Relaxed structures from a DFT study of these cases:
- interstitial C in Pt2Al3 (P-3m1)
- off-center C on Al's site in Pt2Al3 (P-3m1)
- off-center C on Pt's site in Pt2Al3 (P-3m1)

They can include metastable forms and reference structures, such as a clean host or a free molecule. Learned potentials proposed many of the starting structures, and made any amorphous part.

A periodic cell (Al108CPt71), relaxed in r2SCAN:
180
Lattice="12.6334 7.2939 -5.194 0 -14.5878 -5.194 -12.6334 7.2939 -5.194" pbc="T T T"
Pt 2.057 -1.156 -14.704
Pt -2.042 -1.142 -14.719
C 0.221 2.559 -13.927
Al -4.175 -2.398 -13.752
Al 4.184 -2.417 -13.753
Al -1.707 1.446 -13.832
Al -0.001 -2.408 -13.745
Al 1.899 1.269 -13.714
Al -0.057 4.657 -13.714
Al -2.1 -1.152 -12.24
Al 2.112 -1.2 -12.212
Al 0.077 2.476 -12.006
Pt -2.115 -6.066 -11.251
Pt -4.224 -2.421 -11.255
Pt 4.222 -2.435 -11.252
Pt -6.314 1.2 -11.255
Pt -2.067 1.238 -11.277
Pt 4.203 4.858 -11.252
Pt -6.331 -6.066 -11.245
Pt 2.111 -6.071 -11.248
Pt 6.328 -6.075 -11.248
Pt 0.002 -2.426 -11.247
Pt 2.142 1.191 -11.187
Pt -4.205 4.861 -11.247
Pt -0.003 4.906 -11.187
Al -8.434 -7.288 -10.36
Al -4.225 -7.283 -10.38
Al 4.218 -7.29 -10.373
Al -6.359 -3.653 -10.374
Al 6.353 -3.66 -10.365
Al -2.114 -3.637 -10.403
Al 2.11 -3.648 -10.386
Al -8.449 -0.034 -10.374
Al -4.203 0.005 -10.4
Al 0.009 -0.004 -10.353
Al 4.233 -0.014 -10.361
Al 8.438 -0.014 -10.373
Al -2.105 3.657 -10.353
Al -0.001 7.319 -10.361
Al -2.099 10.979 -10.365
Al 2.102 10.961 -10.373
Al 8.439 -7.284 -10.332
Al 2.122 3.657 -10.32
Al -10.964 -3.899 -10.126
Pt -4.227 -4.851 -9.523
Pt -0.003 -4.862 -9.521
Pt 4.226 -4.863 -9.521
Pt -8.561 -4.846 -9.532
Pt 8.518 -4.844 -9.525
Pt -10.583 -1.344 -9.532
Pt 10.555 -1.287 -9.51
Pt -6.32 -1.218 -9.515
Pt -2.105 -1.209 -9.535
Pt 2.114 -1.233 -9.51
Pt 6.332 -1.225 -9.524
Pt -8.42 2.412 -9.523
Pt -4.205 2.429 -9.535
Pt 0.009 2.436 -9.464
Pt 4.228 2.433 -9.512
Pt 8.42 2.426 -9.522
Pt -6.318 6.075 -9.521
Pt -2.116 6.094 -9.51
Pt 2.115 6.092 -9.512
Pt -0.001 9.743 -9.524
Pt 4.205 9.726 -9.522
Al -4.218 -9.722 -8.565
Al -0.006 -9.732 -8.58
Al 4.206 -9.728 -8.557
Al -6.368 -6.052 -8.567
Al -2.116 -6.062 -8.56
Al 2.108 -6.084 -8.552
Al 6.364 -6.063 -8.558
Al -8.455 -2.45 -8.563
Al -4.216 -2.429 -8.558
Al -0.001 -2.441 -8.555
Al 4.224 -2.444 -8.551
Al 8.442 -2.443 -8.551
Al -10.531 1.158 -8.567
Al -6.317 1.21 -8.558
Al -2.109 1.214 -8.557
Al 6.329 1.211 -8.551
Al 10.527 1.184 -8.559
Al -8.414 4.845 -8.56
Al -4.22 4.867 -8.555
Al 8.419 4.859 -8.559
Al -6.321 8.515 -8.552
Al -2.11 8.527 -8.551
Al 2.107 8.522 -8.551
Al 6.312 8.508 -8.559
Al 2.121 1.204 -8.53
Al -0.002 4.881 -8.53
Al 4.225 4.871 -8.55
Al -6.32 -8.504 -7.036
Al -2.122 -8.479 -7.044
Al 2.114 -8.533 -7.028
Al 6.288 -8.526 -7.025
Al -8.461 -4.88 -7.033
Al -4.224 -4.868 -7.029
Al 0.001 -4.879 -7.026
Al 4.222 -4.884 -7.026
Al 8.481 -4.889 -7.046
Al -10.562 -1.241 -7.033
Al -6.328 -1.222 -7.026
Al -2.107 -1.218 -7.034
Al 2.11 -1.23 -7.022
Al 6.327 -1.221 -7.025
Al 10.545 -1.218 -7.018
Al -8.434 2.423 -7.029
Al -4.213 2.431 -7.034
Al 0 2.432 -6.993
Al 4.222 2.434 -7.02
Al 8.433 2.434 -7.024
Al -6.33 6.087 -7.026
Al -2.116 6.09 -7.022
Al 2.114 6.086 -7.02
Al 6.33 6.086 -7.023
Al -4.224 9.745 -7.026
Al 0.001 9.737 -7.025
Al 4.219 9.733 -7.024
Pt -4.214 -9.716 -6.074
Pt -0.019 -9.676 -6.115
Pt 4.202 -9.731 -6.068
Pt -6.32 -6.079 -6.065
Pt -2.112 -6.086 -6.054
Pt 2.109 -6.097 -6.051
Pt -4.21 -2.436 -6.06
Pt -0.002 -2.445 -6.062
Pt 4.216 -2.446 -6.057
Pt -10.53 1.213 -6.065
Pt -6.32 1.219 -6.06
Pt -2.113 1.211 -6.061
Pt 2.115 1.208 -6.05
Pt 6.326 1.217 -6.054
Pt 10.53 1.227 -6.058
Pt -8.432 4.861 -6.054
Pt -4.224 4.868 -6.062
Pt -0.002 4.874 -6.05
Pt 4.221 4.868 -6.056
Pt 8.431 4.871 -6.054
Al -2.06 -10.952 -5.4
Al 0 -7.307 -5.166
Al -2.107 -3.655 -5.189
Al 2.108 -3.665 -5.186
Al 6.321 -3.659 -5.209
Al -6.318 -3.647 -5.203
Al -8.423 -0.001 -5.203
Al -4.214 -0.002 -5.206
Al 0 -0.008 -5.197
Al 4.218 -0.007 -5.202
Al 8.424 0.004 -5.192
Al -6.324 3.649 -5.189
Al 2.109 3.649 -5.2
Al -2.112 3.651 -5.197
Al 6.323 3.651 -5.179
Al -0.003 7.303 -5.202
Pt -0.002 -4.878 -4.339
Pt -6.314 -1.214 -4.329
Pt -2.107 -1.223 -4.34
Pt 2.11 -1.233 -4.344
Pt -4.218 2.433 -4.34
Pt -0.002 2.43 -4.335
Pt 4.216 2.431 -4.337
Pt 8.429 2.444 -4.327
Pt -6.331 6.084 -4.339
Pt -2.118 6.09 -4.344
Pt 2.108 6.083 -4.337
Pt 6.326 6.084 -4.333
Al -0.001 -2.438 -3.371
Al -2.097 1.22 -3.376
Al 2.096 1.214 -3.386
Al 2.124 -1.245 -1.85
Al 0.003 -4.868 -1.842
Al -2.12 -1.232 -1.847
Al -4.232 2.426 -1.847
Al 0.012 2.438 -1.822
Al 4.195 2.45 -1.834
Pt 0.007 -2.438 -0.88
Pt -2.124 1.205 -0.887
Pt 2.139 1.175 -0.921
Al 0.013 0.045 -0.206

A periodic cell (Al108CPt71), relaxed in r2SCAN:
180
Lattice="12.6334 7.2939 -5.194 0 -14.5878 -5.194 -12.6334 7.2939 -5.194" pbc="T T T"
Pt -2.053 -1.142 -14.716
Pt 2.053 -1.142 -14.716
C 0 2.431 -13.908
Al -4.178 -2.409 -13.753
Al 4.178 -2.409 -13.753
Al -1.811 1.386 -13.781
Al 1.811 1.386 -13.781
Al 0 4.522 -13.781
Al 0 -2.404 -13.747
Al -2.107 -1.166 -12.23
Al 2.107 -1.166 -12.23
Al 0 2.431 -11.984
Pt -2.111 -6.071 -11.252
Pt 2.111 -6.071 -11.252
Pt -4.218 -2.428 -11.255
Pt 4.218 -2.428 -11.255
Pt -6.325 -6.071 -11.247
Pt 6.325 -6.071 -11.247
Pt 0 -2.422 -11.25
Pt -2.121 1.207 -11.22
Pt 2.121 1.207 -11.22
Pt -4.203 4.858 -11.25
Pt 0 4.881 -11.22
Pt 4.203 4.858 -11.25
Al -4.218 -7.288 -10.38
Al 4.218 -7.288 -10.38
Al -6.347 -3.656 -10.369
Al 6.347 -3.656 -10.369
Al -2.108 -3.642 -10.399
Al 2.108 -3.642 -10.399
Al -8.445 -0.022 -10.369
Al -4.223 -0.007 -10.375
Al 4.223 -0.007 -10.375
Al 8.445 -0.022 -10.369
Al 0 7.308 -10.375
Al -2.098 10.972 -10.369
Al 2.098 10.972 -10.369
Al -8.432 -7.288 -10.339
Al 8.432 -7.288 -10.339
Al 0 -0.009 -10.342
Al -2.113 3.651 -10.342
Al 2.113 3.651 -10.342
Pt -8.512 -4.854 -9.522
Pt -4.22 -4.857 -9.522
Pt 0 -4.862 -9.522
Pt 4.22 -4.857 -9.522
Pt 8.512 -4.854 -9.522
Pt -10.565 -1.298 -9.522
Pt 10.565 -1.298 -9.522
Pt -6.33 -1.223 -9.523
Pt -2.11 -1.224 -9.519
Pt 2.11 -1.224 -9.519
Pt 6.33 -1.223 -9.523
Pt -8.422 2.421 -9.522
Pt -4.221 2.431 -9.519
Pt 0 2.431 -9.457
Pt 4.221 2.431 -9.519
Pt 8.422 2.421 -9.522
Pt -2.11 6.086 -9.519
Pt 2.11 6.086 -9.519
Pt -4.202 9.73 -9.522
Pt 0 9.741 -9.523
Pt 4.202 9.73 -9.522
Al -4.212 -9.725 -8.56
Al 0 -9.735 -8.573
Al 4.212 -9.725 -8.56
Al -6.352 -6.061 -8.559
Al -2.109 -6.07 -8.557
Al 2.109 -6.07 -8.557
Al 6.352 -6.061 -8.559
Al -8.446 -2.445 -8.553
Al -4.22 -2.437 -8.554
Al 0 -2.442 -8.553
Al 4.22 -2.437 -8.554
Al 8.446 -2.445 -8.553
Al -10.531 1.176 -8.559
Al -6.326 1.211 -8.554
Al 6.326 1.211 -8.554
Al 10.531 1.176 -8.559
Al -8.417 4.856 -8.557
Al -4.22 4.868 -8.553
Al 4.22 4.868 -8.553
Al 8.417 4.856 -8.557
Al -6.308 8.508 -8.557
Al -2.106 8.52 -8.554
Al 2.106 8.52 -8.554
Al 6.308 8.508 -8.557
Al -2.118 1.209 -8.539
Al 2.118 1.209 -8.539
Al 0 4.877 -8.539
Al -6.311 -8.513 -7.032
Al -2.116 -8.493 -7.038
Al 2.116 -8.493 -7.038
Al 6.311 -8.513 -7.032
Al -8.465 -4.888 -7.036
Al -4.218 -4.874 -7.026
Al 0 -4.877 -7.024
Al 4.218 -4.874 -7.026
Al 8.465 -4.888 -7.036
Al -10.571 -1.24 -7.036
Al -6.328 -1.222 -7.026
Al -2.108 -1.224 -7.025
Al 2.108 -1.224 -7.025
Al 6.328 -1.222 -7.026
Al 10.571 -1.24 -7.036
Al -8.436 2.431 -7.026
Al -4.219 2.433 -7.025
Al 0 2.431 -6.988
Al 4.219 2.433 -7.025
Al 8.436 2.431 -7.026
Al -6.329 6.085 -7.024
Al -2.111 6.085 -7.025
Al 2.111 6.085 -7.025
Al 6.329 6.085 -7.024
Al -4.217 9.737 -7.026
Al 0 9.738 -7.026
Al 4.217 9.737 -7.026
Pt -4.204 -9.729 -6.068
Pt 0 -9.686 -6.097
Pt 4.204 -9.729 -6.068
Pt -6.316 -6.086 -6.061
Pt -2.108 -6.089 -6.053
Pt 2.108 -6.089 -6.053
Pt 6.316 -6.086 -6.061
Pt -4.214 -2.439 -6.058
Pt 0 -2.441 -6.059
Pt 4.214 -2.439 -6.058
Pt -10.534 1.22 -6.061
Pt -6.325 1.217 -6.058
Pt -2.115 1.21 -6.052
Pt 2.115 1.21 -6.052
Pt 6.325 1.217 -6.058
Pt 10.534 1.22 -6.061
Pt -8.433 4.866 -6.053
Pt -4.22 4.868 -6.059
Pt 0 4.873 -6.052
Pt 4.22 4.868 -6.059
Pt 8.433 4.866 -6.053
Al -2.02 -10.99 -5.317
Al 2.02 -10.99 -5.317
Al -6.32 -3.652 -5.205
Al -2.108 -3.656 -5.186
Al 2.108 -3.656 -5.186
Al 6.32 -3.652 -5.205
Al -8.428 0 -5.205
Al -4.218 -0.004 -5.203
Al 0 -0.005 -5.196
Al 4.218 -0.004 -5.203
Al 8.428 0 -5.205
Al -6.325 3.65 -5.186
Al -2.11 3.65 -5.196
Al 2.11 3.65 -5.196
Al 6.325 3.65 -5.186
Al 0 7.302 -5.203
Al 0 -7.305 -5.145
Pt 0 -4.871 -4.336
Pt -6.317 -1.216 -4.328
Pt -2.109 -1.224 -4.338
Pt 2.109 -1.224 -4.338
Pt 6.317 -1.216 -4.328
Pt -4.22 2.432 -4.338
Pt 0 2.431 -4.328
Pt 4.22 2.432 -4.338
Pt -6.324 6.082 -4.336
Pt -2.111 6.086 -4.338
Pt 2.111 6.086 -4.338
Pt 6.324 6.082 -4.336
Al 0 -2.432 -3.366
Al -2.097 1.221 -3.379
Al 2.097 1.221 -3.379
Al 0 -4.856 -1.838
Al -2.114 -1.233 -1.844
Al 2.114 -1.233 -1.844
Al -4.231 2.432 -1.844
Al 0 2.431 -1.804
Al 4.231 2.432 -1.844
Pt 0 -2.423 -0.874
Pt -2.14 1.196 -0.903
Pt 2.14 1.196 -0.903
Al 0 0.099 -0.123
